Relaxed structures from a DFT study of a vacancy of Te beside a vacancy of Te in the same plane in free-standing monolayer GaTe

They can include metastable forms and reference structures, such as a clean host or a free molecule. Learned potentials proposed many of the starting structures, and made any amorphous part.

A slab (Ga72Te70, charge +2), relaxed in r2SCAN+rVV10:
142
Lattice="24.3866 0 0 -12.1933 21.1194 0 0 0 21" pbc="T T F"
Te -2.08 5.904 7.875
Te 4.106 2.328 8.041
Te 2.057 5.907 8.004
Te 18.212 5.853 8.031
Te -4.084 9.411 8.035
Te 0.019 9.466 8.025
Te 8.131 2.352 8.126
Te 12.174 2.353 8.131
Te 16.225 2.35 8.115
Te 20.319 2.429 8.149
Te 6.097 5.883 8.129
Te 10.141 5.881 8.126
Te 14.182 5.873 8.105
Te 4.084 9.423 8.117
Te 8.13 9.411 8.134
Te 12.179 9.406 8.128
Te 16.234 9.409 8.092
Te -6.104 12.912 8.123
Te -2.036 12.941 8.085
Te 6.103 12.941 8.146
Te 10.155 12.931 8.147
Te 14.214 12.927 8.133
Te 2.048 12.953 8.12
Te -8.129 16.424 8.141
Te -4.066 16.435 8.125
Te 0.002 16.444 8.132
Te -10.148 19.939 8.099
Te -6.086 19.939 8.123
Te -2.032 19.951 8.133
Te 2.026 19.958 8.14
Te 10.132 19.965 8.115
Te -0.07 2.4 8.249
Te 12.182 16.445 8.161
Te 4.077 16.467 8.154
Te 8.125 16.456 8.16
Te 6.1 19.993 8.152
Ga -0.086 7.057 9.088
Ga 2.085 3.549 9.196
Ga 20.258 7.045 9.238
Ga 4.079 -0.002 9.345
Ga 4.061 7.074 9.338
Ga 16.219 7.059 9.336
Ga -2.055 10.583 9.294
Ga 2.042 10.604 9.346
Ga 12.193 21.1 9.297
Ga 8.137 0.004 9.39
Ga 12.188 0.011 9.402
Ga 16.236 0.024 9.406
Ga 20.316 0.075 9.381
Ga 6.104 3.526 9.36
Ga 10.159 3.539 9.393
Ga 14.203 3.536 9.385
Ga 18.227 3.552 9.377
Ga -2.094 3.705 9.442
Ga 8.134 7.069 9.394
Ga 12.174 7.059 9.387
Ga 6.116 10.595 9.398
Ga 10.164 10.581 9.404
Ga 14.216 10.574 9.384
Ga 18.284 10.55 9.351
Ga -4.069 14.086 9.378
Ga -0.008 14.096 9.379
Ga 4.075 14.12 9.407
Ga 8.134 14.104 9.418
Ga 12.19 14.084 9.412
Ga 16.255 14.068 9.401
Ga -10.152 17.591 9.395
Ga -6.091 17.592 9.396
Ga -2.035 17.605 9.396
Ga 2.026 17.618 9.408
Ga 6.101 17.647 9.421
Ga 10.151 17.623 9.409
Ga 0.254 7.235 11.496
Ga 2.483 3.763 11.576
Ga 21.606 4.561 11.665
Ga 20.361 6.81 11.675
Ga -2.052 10.542 11.718
Ga 12.202 20.636 11.677
Ga 8.136 -0.002 11.816
Ga 12.189 0.007 11.83
Ga 16.243 0.023 11.832
Ga 20.352 0.151 11.803
Ga 6.13 3.541 11.796
Ga 10.156 3.539 11.82
Ga 14.201 3.535 11.813
Ga 18.203 3.556 11.817
Ga 4.106 7.098 11.777
Ga 8.137 7.072 11.822
Ga 12.175 7.058 11.814
Ga 16.214 7.062 11.762
Ga 18.329 10.464 11.78
Ga 2.068 10.603 11.775
Ga 6.123 10.593 11.826
Ga 10.169 10.578 11.832
Ga 14.226 10.57 11.812
Ga 16.278 14.026 11.829
Ga -4.065 14.061 11.804
Ga -0.016 14.076 11.806
Ga 4.075 14.117 11.835
Ga 8.135 14.101 11.846
Ga 12.195 14.073 11.839
Ga 14.248 17.531 11.828
Ga -6.087 17.582 11.823
Ga -2.036 17.595 11.824
Ga 2.023 17.611 11.835
Ga 10.153 17.594 11.843
Ga 6.109 17.668 11.849
Ga -8.112 21.107 11.772
Te -3.97 9.173 12.948
Te 20.401 2.56 13.022
Te 1.915 5.86 13.022
Te 18.251 5.911 13.029
Te -0.015 9.34 12.994
Te -2.037 12.848 13.049
Te 4.032 2.344 13.085
Te 8.113 2.352 13.083
Te 12.174 2.358 13.088
Te 16.224 2.362 13.102
Te 6.068 5.877 13.071
Te 10.143 5.88 13.091
Te 14.211 5.883 13.065
Te 4.056 9.401 13.072
Te 8.129 9.403 13.1
Te 12.198 9.397 13.086
Te 16.264 9.38 13.056
Te -6.057 12.823 13.06
Te 2.025 12.914 13.077
Te 6.094 12.928 13.105
Te 10.16 12.92 13.109
Te 14.229 12.904 13.099
Te -8.104 16.392 13.097
Te -4.063 16.404 13.086
Te -0.009 16.413 13.086
Te 12.193 16.438 13.104
Te 4.074 16.468 13.101
Te 8.126 16.46 13.118
Te -10.13 19.948 13.106
Te -2.04 19.945 13.09
Te -6.109 19.953 13.072
Te 2.028 19.956 13.1
Te 10.151 20.02 13.125
Te 6.144 20.051 13.085

A slab (Ga72Te70, charge +2), relaxed in r2SCAN+rVV10:
142
Lattice="24.3866 0 0 -12.1933 21.1194 0 0 0 21" pbc="T T F"
Te 0.012 2.287 7.871
Te 4.146 2.322 8.03
Te 2.083 5.867 8.009
Te 0.008 9.43 8.044
Te -10.148 19.917 8.041
Te 10.114 19.884 8.035
Te 8.18 2.336 8.124
Te 18.294 5.832 8.118
Te 6.142 5.864 8.12
Te -4.061 9.399 8.102
Te 4.083 9.377 8.131
Te 8.154 9.375 8.138
Te -6.096 12.907 8.144
Te -2.03 12.918 8.125
Te 2.041 12.904 8.129
Te 6.102 12.881 8.13
Te 10.174 12.884 8.132
Te 14.24 12.885 8.137
Te -8.124 16.416 8.126
Te -4.055 16.42 8.128
Te 0.008 16.423 8.136
Te 4.063 16.406 8.134
Te 8.116 16.385 8.11
Te 12.204 16.393 8.095
Te -6.065 19.925 8.087
Te -2.013 19.938 8.136
Te 2.042 19.934 8.143
Te 6.086 19.914 8.118
Te 12.238 2.336 8.159
Te 16.303 2.325 8.155
Te 20.393 2.301 8.151
Te -2.019 5.776 8.249
Te 14.252 5.848 8.165
Te 10.197 5.854 8.151
Te 12.215 9.368 8.152
Te 16.272 9.367 8.165
Ga 2.005 3.435 9.091
Ga 0.052 7.069 9.199
Ga 12.166 21.066 9.237
Ga 6.142 3.506 9.35
Ga 4.096 7.019 9.342
Ga 20.309 7.046 9.3
Ga -2.023 10.572 9.348
Ga 10.162 17.556 9.34
Ga -8.116 21.088 9.299
Ga -1.9 3.372 9.44
Ga 10.204 3.508 9.411
Ga 14.272 3.499 9.425
Ga 18.354 3.478 9.384
Ga 8.173 7.038 9.403
Ga 12.22 7.031 9.423
Ga 16.277 7.019 9.413
Ga 6.127 10.549 9.398
Ga -6.096 10.571 9.397
Ga 2.045 10.562 9.361
Ga 10.184 10.551 9.408
Ga 14.232 10.554 9.416
Ga -4.065 14.087 9.398
Ga 0.01 14.084 9.392
Ga 4.083 14.067 9.397
Ga 8.139 14.053 9.391
Ga 12.204 14.063 9.388
Ga 16.25 14.083 9.404
Ga -6.09 17.592 9.38
Ga -2.025 17.593 9.399
Ga 2.042 17.589 9.406
Ga 6.102 17.571 9.389
Ga 14.217 17.598 9.354
Ga 8.127 21.047 9.38
Ga -4.052 21.103 9.382
Ga 0.016 21.104 9.412
Ga 4.077 21.087 9.409
Ga 2.327 3.638 11.499
Ga 0.436 7.306 11.578
Ga 24.21 0.146 11.677
Ga 22.887 2.353 11.666
Ga 19.913 7.287 11.681
Ga -8.15 21.111 11.722
Ga 6.156 3.529 11.78
Ga 10.203 3.51 11.839
Ga 18.44 3.471 11.805
Ga 4.14 7.046 11.781
Ga 8.174 7.045 11.83
Ga 16.253 7.035 11.848
Ga 6.132 10.55 11.825
Ga -2.031 10.579 11.774
Ga 2.071 10.577 11.797
Ga 10.184 10.557 11.837
Ga 14.224 10.563 11.844
Ga 18.245 10.613 11.831
Ga -4.071 14.096 11.825
Ga 0.005 14.085 11.819
Ga 4.082 14.066 11.823
Ga 8.139 14.055 11.819
Ga 12.205 14.074 11.816
Ga 16.225 14.123 11.831
Ga -6.11 17.608 11.807
Ga -2.034 17.597 11.827
Ga 2.039 17.591 11.833
Ga 6.1 17.571 11.818
Ga 10.162 17.55 11.766
Ga 14.165 17.679 11.783
Ga 8.12 21.025 11.819
Ga -4.072 21.107 11.809
Ga 0.009 21.105 11.839
Ga 4.081 21.094 11.836
Ga 14.296 3.496 11.853
Ga 12.219 7.033 11.851
Te -10.296 20.134 12.949
Te 20.552 2.307 13.023
Te 4.019 2.357 12.997
Te 1.971 5.767 13.022
Te 10.184 19.892 13.034
Te 8.135 2.335 13.082
Te 12.238 2.333 13.105
Te 16.376 2.334 13.088
Te 14.257 5.846 13.122
Te 18.352 5.82 13.129
Te 6.108 5.852 13.077
Te 10.182 5.853 13.11
Te -4.044 9.412 13.108
Te -0.015 9.358 13.087
Te 4.062 9.356 13.074
Te 8.146 9.377 13.104
Te 12.208 9.378 13.114
Te 16.272 9.38 13.108
Te -6.11 12.945 13.1
Te -2.03 12.891 13.075
Te 2.031 12.888 13.085
Te 6.102 12.884 13.095
Te 10.176 12.904 13.091
Te 14.229 12.91 13.103
Te -4.079 16.437 13.088
Te -0.002 16.418 13.093
Te 4.068 16.403 13.092
Te 8.14 16.406 13.069
Te 12.195 16.434 13.06
Te -8.178 16.502 13.063
Te -2.045 19.944 13.09
Te 2.041 19.937 13.104
Te 6.097 19.909 13.107
Te -6.146 19.97 13.054

A slab (Ga72Te70), relaxed in r2SCAN+rVV10:
142
Lattice="24.3866 0 0 -12.1933 21.1194 0 0 0 21" pbc="T T F"
Te 0.089 2.252 7.808
Te 2.016 5.83 7.922
Te -10.1 19.864 7.895
Te 4.062 2.365 8.044
Te -4.031 9.429 8.014
Te -0.033 9.458 7.972
Te 8.108 16.376 8.036
Te 12.205 16.375 8.017
Te 10.119 19.878 7.957
Te -6.078 19.958 8.044
Te 8.152 2.357 8.106
Te 10.183 5.848 8.118
Te 18.349 5.8 8.069
Te 6.092 5.854 8.084
Te 12.215 9.35 8.1
Te 4.038 9.364 8.104
Te 8.13 9.358 8.079
Te -6.083 12.902 8.093
Te -2.029 12.947 8.097
Te 2.037 12.934 8.078
Te 6.084 12.877 8.052
Te 10.164 12.863 8.058
Te 14.249 12.862 8.066
Te -8.109 16.396 8.051
Te 4.074 16.446 8.087
Te -4.053 16.451 8.078
Te 0.014 16.463 8.092
Te -2.009 19.972 8.103
Te 2.066 19.976 8.117
Te 6.131 19.965 8.101
Te 12.252 2.358 8.153
Te 16.371 2.36 8.187
Te 20.496 2.379 8.188
Te 14.276 5.845 8.156
Te 16.302 9.344 8.153
Ga 12.234 21.012 9.169
Ga -8.167 21.108 9.248
Ga 8.125 0.003 9.346
Ga 1.958 3.475 9.313
Ga 6.074 3.494 9.337
Ga 4.003 6.973 9.3
Ga 8.125 7.019 9.35
Ga 0.241 7.192 9.258
Ga 20.185 7.171 9.331
Ga 6.095 10.542 9.327
Ga 10.166 10.532 9.337
Ga -2.026 10.594 9.322
Ga 2.006 10.58 9.313
Ga 8.125 14.044 9.308
Ga 12.202 14.049 9.302
Ga -4.072 14.12 9.345
Ga 0.017 14.121 9.342
Ga 4.09 14.095 9.329
Ga 16.254 14.076 9.332
Ga -10.16 17.598 9.263
Ga -6.107 17.622 9.315
Ga 6.13 17.606 9.333
Ga 10.161 17.561 9.255
Ga 12.218 0.001 9.387
Ga 10.181 3.505 9.387
Ga 14.302 3.499 9.421
Ga 18.447 3.49 9.442
Ga 12.213 7.018 9.38
Ga 16.338 6.983 9.389
Ga 14.237 10.538 9.357
Ga -6.055 10.568 9.357
Ga -2.027 17.625 9.352
Ga 2.054 17.624 9.36
Ga 4.115 21.107 9.399
Ga 8.204 21.091 9.364
Ga -1.723 3.021 9.631
Te -1.974 5.843 9.9
Ga 24.193 0.036 11.615
Ga 0.662 7.478 11.602
Ga 3.947 0.036 11.675
Ga 4.015 6.978 11.746
Ga 19.709 7.445 11.673
Ga 6.094 10.545 11.75
Ga 8.118 14.037 11.734
Ga 12.199 14.052 11.728
Ga 10.142 17.524 11.679
Ga -6.137 17.651 11.742
Ga 14.168 17.666 11.693
Ga 8.084 0.014 11.771
Ga 12.205 0.004 11.813
Ga 16.318 -0.002 11.823
Ga 20.42 0.033 11.805
Ga -0.811 2.401 11.831
Ga 1.459 3.538 11.752
Ga 5.941 3.494 11.761
Ga 10.142 3.503 11.815
Ga 14.327 3.492 11.848
Ga 8.113 7.015 11.775
Ga 12.201 7.019 11.805
Ga 16.304 6.985 11.833
Ga 10.16 10.534 11.765
Ga 14.227 10.548 11.781
Ga -6.091 10.624 11.798
Ga -2.035 10.611 11.751
Ga 2.026 10.622 11.756
Ga -4.082 14.141 11.77
Ga 0.01 14.131 11.766
Ga 4.096 14.108 11.754
Ga 16.224 14.121 11.756
Ga -2.041 17.636 11.78
Ga 2.051 17.631 11.788
Ga 6.137 17.621 11.761
Ga 18.612 3.477 11.867
Te 3.765 2.393 12.877
Te -10.299 20.031 12.907
Te 8.041 2.356 13.027
Te 20.786 2.38 13
Te 6.052 5.852 13.015
Te 4.035 9.365 12.969
Te 8.115 9.369 13.024
Te 12.197 9.375 13.045
Te 16.287 9.379 13.03
Te 6.09 12.88 13.018
Te 10.163 12.887 12.998
Te 14.226 12.898 13.022
Te -6.116 12.966 13.034
Te -2.037 12.953 13.009
Te 2.048 12.951 13.016
Te 4.093 16.447 13.021
Te 8.134 16.367 12.988
Te 12.191 16.4 12.954
Te -8.182 16.482 12.98
Te -4.097 16.481 13.023
Te 0 16.462 13.038
Te 10.172 19.802 12.98
Te -6.193 20.003 12.98
Te -2.06 19.975 13.044
Te 6.168 19.957 13.044
Te 12.223 2.351 13.068
Te 16.435 2.353 13.067
Te 1.972 5.843 13.104
Te 10.15 5.86 13.057
Te 14.252 5.86 13.08
Te -4.031 9.492 13.147
Te -0.03 9.485 13.108
Te 2.058 19.965 13.069
Te 18.361 5.827 13.192

A slab (Ga72Te70), relaxed in r2SCAN+rVV10:
142
Lattice="24.3866 0 0 -12.1933 21.1194 0 0 0 21" pbc="T T F"
Te -2.112 5.919 7.814
Te -0.072 2.38 8.015
Te 18.177 5.859 8.042
Te 4.058 2.3 8.124
Te 20.295 2.425 8.145
Te -4.097 9.42 8.053
Te 0.023 9.414 8.083
Te 16.205 9.415 8.14
Te -2.019 12.917 8.134
Te -10.137 19.962 8.143
Te 8.108 2.332 8.191
Te 12.158 2.341 8.195
Te 16.207 2.341 8.155
Te 2.01 5.773 8.167
Te 6.047 5.856 8.217
Te 10.1 5.868 8.218
Te 14.147 5.87 8.169
Te 4.061 9.351 8.239
Te 8.101 9.388 8.247
Te 12.147 9.402 8.214
Te -6.112 12.913 8.168
Te 2.059 12.915 8.199
Te 10.14 12.927 8.248
Te 14.195 12.933 8.203
Te -8.127 16.427 8.187
Te -4.044 16.41 8.173
Te 0.025 16.42 8.199
Te 4.097 16.444 8.234
Te 12.178 16.456 8.212
Te -6.063 19.915 8.159
Te -2.011 19.932 8.19
Te 2.046 19.94 8.203
Te 6.12 19.984 8.197
Te 10.195 20.001 8.192
Te 6.104 12.911 8.266
Te 8.15 16.464 8.26
Ga -0.135 6.99 9.142
Ga 20.258 7.03 9.219
Ga -1.998 3.655 9.3
Ga -2.045 10.547 9.327
Ga 0.047 0.085 9.432
Ga 20.352 0.082 9.411
Ga 1.978 3.387 9.43
Ga 6.046 3.481 9.429
Ga 14.192 3.523 9.434
Ga 18.229 3.55 9.382
Ga 16.203 7.056 9.371
Ga 18.276 10.546 9.379
Ga 2.022 10.558 9.428
Ga 14.194 10.581 9.445
Ga -4.056 14.062 9.416
Ga 0.004 14.067 9.439
Ga 16.252 14.084 9.447
Ga -10.156 17.634 9.43
Ga -6.077 17.583 9.434
Ga -2.021 17.585 9.447
Ga -8.095 21.092 9.419
Ga -4.055 21.097 9.44
Ga 16.266 0.015 9.45
Ga 10.125 3.51 9.46
Ga 3.982 6.98 9.464
Ga 8.07 7.03 9.489
Ga 12.138 7.047 9.46
Ga 6.074 10.553 9.51
Ga 10.132 10.576 9.498
Ga 4.07 14.099 9.496
Ga 8.128 14.118 9.519
Ga 12.18 14.119 9.482
Ga 2.045 17.601 9.472
Ga 6.116 17.655 9.492
Ga 10.183 17.685 9.489
Ga 0.009 21.113 9.456
Ga 21.726 4.542 11.527
Ga 0.115 7.016 11.567
Ga 20.419 6.773 11.65
Ga -2.024 10.486 11.749
Ga 20.45 0.192 11.828
Ga 0.317 0.539 11.833
Ga 1.644 2.859 11.813
Ga 18.224 3.569 11.817
Ga 16.217 7.062 11.796
Ga 18.328 10.453 11.806
Ga -4.044 14.026 11.842
Ga 16.299 0.021 11.877
Ga 6.005 3.465 11.854
Ga 10.116 3.504 11.886
Ga 14.202 3.524 11.861
Ga 3.897 6.874 11.896
Ga 8.045 7.023 11.917
Ga 12.142 7.045 11.887
Ga 2.037 10.527 11.854
Ga 6.061 10.528 11.939
Ga 10.134 10.577 11.925
Ga 14.206 10.582 11.872
Ga 0.001 14.04 11.866
Ga -8.111 14.054 11.874
Ga 4.073 14.096 11.922
Ga 12.184 14.135 11.909
Ga 8.145 14.151 11.948
Ga -10.146 17.645 11.855
Ga -6.063 17.563 11.86
Ga -2.016 17.572 11.874
Ga 2.053 17.596 11.898
Ga 6.149 17.694 11.919
Ga 10.252 17.818 11.916
Ga -8.059 21.069 11.854
Ga -4.043 21.09 11.866
Ga 0.024 21.111 11.882
Te -3.973 9.139 12.942
Te 20.455 2.634 12.969
Te 1.692 5.476 12.954
Te 18.282 5.921 13.021
Te -0.032 9.221 13.01
Te 10.379 20.298 13.038
Te 3.973 2.287 13.092
Te 8.072 2.321 13.119
Te 12.175 2.346 13.132
Te 16.252 2.371 13.124
Te 5.988 5.8 13.148
Te 14.211 5.878 13.103
Te 3.984 9.272 13.137
Te 12.184 9.392 13.15
Te 16.257 9.382 13.088
Te -6.057 12.812 13.085
Te -2.025 12.798 13.082
Te 2.023 12.866 13.143
Te 14.223 12.924 13.141
Te -8.111 16.419 13.111
Te -4.039 16.364 13.118
Te 0.014 16.389 13.132
Te -6.048 19.898 13.13
Te -2.006 19.923 13.132
Te -10.135 20.003 13.087
Te 2.071 19.954 13.141
Te 6.213 20.088 13.121
Te 10.107 5.853 13.15
Te 8.101 9.37 13.186
Te 6.094 12.911 13.179
Te 10.165 12.934 13.183
Te 4.105 16.466 13.163
Te 12.217 16.501 13.152
Te 8.203 16.556 13.161

A slab (Ga72Te70, net moment 2 μB), relaxed in r2SCAN+rVV10:
142
Lattice="24.3866 0 0 -12.1933 21.1194 0 0 0 21" pbc="T T F"
Te 0.069 2.223 7.753
Te 4.078 2.354 8.139
Te -2.008 5.716 8.11
Te 10.106 19.832 8.069
Te -10.099 19.853 8.055
Te 20.41 2.281 8.165
Te 1.976 5.876 8.216
Te -0.026 9.431 8.224
Te -6.074 12.895 8.247
Te -2.028 12.969 8.214
Te 12.201 16.343 8.172
Te -8.105 16.383 8.206
Te 8.101 16.351 8.212
Te -4.055 16.456 8.235
Te 6.091 19.915 8.214
Te -6.066 19.953 8.176
Te 16.324 2.349 8.272
Te 8.139 2.37 8.274
Te 12.232 2.37 8.315
Te 18.349 5.846 8.288
Te 6.066 5.872 8.288
Te 10.168 5.863 8.337
Te 14.272 5.857 8.332
Te 12.206 9.344 8.311
Te -4.022 9.395 8.255
Te 4.045 9.36 8.272
Te 8.121 9.351 8.306
Te 16.283 9.351 8.282
Te 10.156 12.843 8.263
Te 2.023 12.918 8.251
Te 6.076 12.859 8.27
Te 14.246 12.85 8.256
Te 4.059 16.415 8.258
Te 0.013 16.465 8.257
Te -2.013 19.981 8.261
Te 2.05 19.972 8.267
Ga 12.2 21.067 9.159
Ga 1.912 3.409 9.278
Ga -1.806 3.323 9.36
Ga -3.933 6.986 9.413
Ga -0.107 7.031 9.383
Ga 10.164 17.533 9.406
Ga 14.224 17.566 9.406
Ga -8.14 21.11 9.37
Ga 8.163 21.064 9.43
Ga 8.121 0.008 9.501
Ga 12.214 0.01 9.544
Ga 6.056 3.5 9.496
Ga 18.427 3.456 9.482
Ga 3.992 7.003 9.519
Ga 6.074 10.523 9.544
Ga 14.249 10.523 9.544
Ga -6.072 10.551 9.505
Ga -2.024 10.644 9.497
Ga 2.017 10.566 9.496
Ga 8.12 14.03 9.51
Ga 12.201 14.029 9.489
Ga -8.116 14.06 9.5
Ga -4.059 14.115 9.498
Ga 0 14.117 9.506
Ga 4.059 14.072 9.522
Ga -6.105 17.623 9.466
Ga -2.029 17.631 9.51
Ga 2.049 17.625 9.522
Ga 6.109 17.582 9.492
Ga 4.105 21.115 9.518
Ga 10.172 3.507 9.572
Ga 14.298 3.5 9.57
Ga 8.103 7.012 9.575
Ga 12.223 7.011 9.59
Ga 16.33 7.015 9.562
Ga 10.162 10.517 9.555
Ga 24.206 0.099 11.606
Ga -1.036 2.562 11.61
Ga 1.489 3.459 11.707
Ga 3.968 0.057 11.792
Ga -3.468 7.098 11.848
Ga -0.607 7.103 11.815
Ga 10.169 17.534 11.831
Ga 14.166 17.646 11.831
Ga 8.08 0.029 11.928
Ga 16.333 0.036 11.945
Ga 20.402 0.003 11.863
Ga 5.921 3.516 11.918
Ga 18.644 3.509 11.897
Ga 3.827 6.986 11.947
Ga -6.067 10.568 11.93
Ga 1.992 10.56 11.921
Ga -2.029 10.706 11.925
Ga 8.118 14.035 11.936
Ga 12.204 14.036 11.915
Ga -8.135 14.101 11.927
Ga -4.075 14.149 11.925
Ga 0.001 14.143 11.934
Ga 4.056 14.081 11.948
Ga 2.059 17.65 11.948
Ga 6.127 17.613 11.919
Ga -6.14 17.665 11.892
Ga -2.041 17.651 11.938
Ga 12.211 0.025 11.97
Ga 10.143 3.511 11.999
Ga 14.359 3.511 11.997
Ga 8.055 7.004 12.003
Ga 12.251 7.007 12.019
Ga 16.468 7.012 11.989
Ga 6.054 10.51 11.971
Ga 10.158 10.515 11.982
Ga 14.26 10.521 11.972
Te 3.703 2.411 12.99
Te 20.854 2.381 12.976
Te 1.541 5.815 12.952
Te 18.725 5.895 13.049
Te -10.335 20.083 12.954
Te -3.983 9.401 13.128
Te -0.081 9.388 13.125
Te 12.197 16.407 13.122
Te -8.181 16.492 13.131
Te 10.218 19.888 13.051
Te -6.21 20.022 13.131
Te 8.015 2.367 13.189
Te 12.246 2.368 13.228
Te 16.503 2.392 13.177
Te 5.923 5.844 13.197
Te 10.147 5.858 13.247
Te 14.37 5.862 13.239
Te 3.972 9.34 13.2
Te 8.097 9.361 13.242
Te 12.217 9.369 13.246
Te 16.333 9.371 13.221
Te -6.084 12.934 13.181
Te 2.003 12.912 13.191
Te 6.073 12.876 13.208
Te 10.165 12.885 13.2
Te 14.245 12.891 13.194
Te -2.04 13.015 13.21
Te 4.086 16.445 13.19
Te 8.15 16.403 13.156
Te -4.107 16.501 13.171
Te 0.008 16.488 13.194
Te -2.06 19.995 13.198
Te 2.083 19.997 13.21
Te 6.178 19.973 13.168

A slab (Ga72Te70), relaxed in r2SCAN+rVV10:
142
Lattice="24.3866 0 0 -12.1933 21.1194 0 0 0 21" pbc="T T F"
Te 0.003 2.259 7.808
Te -2.039 5.8 8.017
Te 10.1 19.859 8.048
Te 4.101 2.358 8.087
Te -4.038 9.407 8.147
Te -0.041 9.414 8.131
Te 12.193 16.373 8.145
Te -10.145 19.908 8.059
Te -6.077 19.959 8.136
Te 20.379 2.296 8.151
Te 8.15 2.374 8.204
Te 12.226 2.375 8.24
Te 16.303 2.357 8.201
Te 1.939 5.9 8.176
Te 6.064 5.889 8.245
Te 18.355 5.879 8.194
Te 4.03 9.356 8.225
Te 16.277 9.366 8.217
Te -6.093 12.916 8.191
Te 2.012 12.904 8.197
Te 6.069 12.86 8.225
Te 10.152 12.866 8.22
Te 14.235 12.874 8.208
Te -2.039 12.959 8.165
Te -8.128 16.418 8.172
Te 4.045 16.408 8.201
Te 8.095 16.365 8.176
Te -4.065 16.459 8.177
Te 0.001 16.46 8.195
Te 6.068 19.915 8.158
Te -2.022 19.979 8.203
Te 2.036 19.969 8.207
Te 10.168 5.879 8.271
Te 14.27 5.875 8.266
Te 8.116 9.369 8.254
Te 12.201 9.366 8.254
Ga 1.919 3.43 9.139
Ga 12.155 21.081 9.216
Ga 4.052 0.001 9.332
Ga -1.894 3.495 9.303
Ga 8.123 0.017 9.443
Ga 6.089 3.519 9.433
Ga 18.377 3.515 9.414
Ga -3.968 7.047 9.439
Ga -0.144 7.068 9.436
Ga 1.975 10.545 9.437
Ga -6.063 10.555 9.435
Ga -2.039 10.611 9.425
Ga -4.067 14.113 9.439
Ga -0.012 14.108 9.446
Ga -6.105 17.623 9.42
Ga 6.085 17.58 9.439
Ga 10.151 17.551 9.377
Ga 14.209 17.601 9.384
Ga 8.126 21.062 9.385
Ga 12.204 0.019 9.477
Ga 16.277 0.009 9.455
Ga 10.181 3.523 9.501
Ga 14.284 3.518 9.497
Ga 3.972 7.005 9.47
Ga 8.112 7.031 9.516
Ga 12.227 7.028 9.525
Ga 16.344 7.025 9.494
Ga 6.059 10.521 9.497
Ga 10.161 10.534 9.504
Ga 14.254 10.536 9.487
Ga 8.109 14.036 9.467
Ga 12.197 14.049 9.45
Ga -8.125 14.08 9.451
Ga 4.04 14.063 9.467
Ga -2.036 17.625 9.452
Ga 2.034 17.619 9.461
Ga -1.437 2.484 11.531
Ga 24.213 0.222 11.65
Ga 2.054 3.628 11.567
Ga 4.008 0.05 11.754
Ga 18.526 3.545 11.831
Ga -0.764 7.04 11.82
Ga -3.434 7.052 11.839
Ga 10.164 17.564 11.801
Ga -6.13 17.653 11.846
Ga 14.156 17.69 11.81
Ga 8.143 21.051 11.82
Ga 8.099 0.029 11.871
Ga 12.204 0.029 11.903
Ga 16.3 0.036 11.882
Ga 6.067 3.547 11.859
Ga 10.18 3.527 11.928
Ga 14.336 3.527 11.924
Ga 3.837 6.983 11.902
Ga 8.084 7.032 11.945
Ga 16.494 7.018 11.921
Ga 1.939 10.517 11.861
Ga 6.04 10.504 11.924
Ga 10.163 10.535 11.931
Ga 14.27 10.532 11.914
Ga -6.049 10.558 11.86
Ga -2.041 10.653 11.859
Ga 8.11 14.042 11.893
Ga -8.14 14.115 11.878
Ga -4.077 14.135 11.865
Ga -0.012 14.122 11.872
Ga 4.031 14.059 11.892
Ga 12.205 14.059 11.877
Ga -2.045 17.636 11.879
Ga 2.04 17.634 11.887
Ga 6.092 17.589 11.867
Ga 12.264 7.027 11.953
Te -10.326 20.153 12.944
Te 20.65 2.331 12.964
Te 3.899 2.408 13.01
Te 1.52 5.765 12.956
Te 18.707 5.889 13.043
Te 10.21 19.926 13.024
Te 8.088 2.367 13.147
Te 16.444 2.387 13.125
Te 5.956 5.861 13.143
Te -0.098 9.344 13.098
Te -4.002 9.388 13.092
Te -6.091 12.932 13.116
Te 1.984 12.88 13.126
Te 14.242 12.903 13.146
Te -2.048 12.981 13.136
Te 4.058 16.422 13.138
Te 8.136 16.419 13.108
Te 12.191 16.435 13.092
Te -8.187 16.515 13.09
Te -4.103 16.487 13.123
Te -0.004 16.47 13.137
Te 6.121 19.941 13.129
Te -6.183 20.014 13.088
Te -2.055 19.986 13.138
Te 2.062 19.986 13.146
Te 12.25 2.371 13.168
Te 10.165 5.87 13.185
Te 14.376 5.874 13.166
Te 3.951 9.331 13.155
Te 8.101 9.378 13.192
Te 12.221 9.384 13.188
Te 16.336 9.378 13.157
Te 6.06 12.874 13.156
Te 10.163 12.903 13.155
